Relaxed structures from a DFT study of anatase TiO2 with 4 Ga for Ti and 4 Sb for Ti in 8 formula units; lowest arrangement found, stress-free

They can include metastable forms, forms that only their symmetry keeps from distorting, and reference structures, such as a clean host or a free molecule. Many lattices were held, and may come from another functional. Learned potentials proposed many of the starting structures, and made any amorphous part.

A crystal, started in the anatase structure (GaSbO4), loosely relaxed in PBEsol with the lattice free:
{"group": "P4_122", "cell": {"a": 5.516, "c": 9.65}, "sites": [["Ga", "4a", 0, 0.2363, 0.5], ["O", "8d", 0.001, 0.2498, 0.702], ["O", "8d", 0.2502, 0.4972, 0.9586], ["Sb", "4b", 0.239, 0.5, 0.75]]}

A crystal, started in the anatase structure (GaSbO4), loosely relaxed in PBEsol with the lattice free:
{"group": "I-4m2", "cell": {"a": 3.906, "c": 9.633}, "sites": [["Ga", "2b", 0, 0, 0.5], ["O", "4e", 0, 0, 0.2923], ["O", "4f", 0, 0.5, 0.5462], ["Sb", "2d", 0, 0.5, 0.75]]}

A crystal, started in the anatase structure (GaSbO4), relaxed in PBEsol with the lattice free:
{"group": "P2/c", "cell": {"a": 5.52, "b": 5.513, "c": 5.563, "beta": 119.86}, "sites": [["Ga", "2f", 0.5, 0.1103, 0.75], ["O", "4g", 0.2066, 0.3756, 0.6673], ["O", "4g", 0.296, 0.1241, 0.3459], ["Sb", "2e", 0, 0.3646, 0.25]]}

A crystal, started in the anatase structure (GaSbO4), relaxed in r2SCAN+rVV10 with the lattice free:
{"group": "P2/c", "cell": {"a": 5.492, "b": 5.485, "c": 5.519, "beta": 119.91}, "sites": [["Ga", "2f", 0.5, 0.1106, 0.75], ["O", "4g", 0.2074, 0.376, 0.6692], ["O", "4g", 0.2943, 0.1244, 0.3424], ["Sb", "2e", 0, 0.3644, 0.25]]}

A crystal, started in the anatase structure (GaSbO4), relaxed in LDA with the lattice free:
{"group": "P2/c", "cell": {"a": 5.461, "b": 5.454, "c": 5.523, "beta": 119.72}, "sites": [["Ga", "2f", 0.5, 0.1109, 0.75], ["O", "4g", 0.2072, 0.3753, 0.6674], ["O", "4g", 0.2965, 0.1235, 0.3455], ["Sb", "2e", 0, 0.3642, 0.25]]}
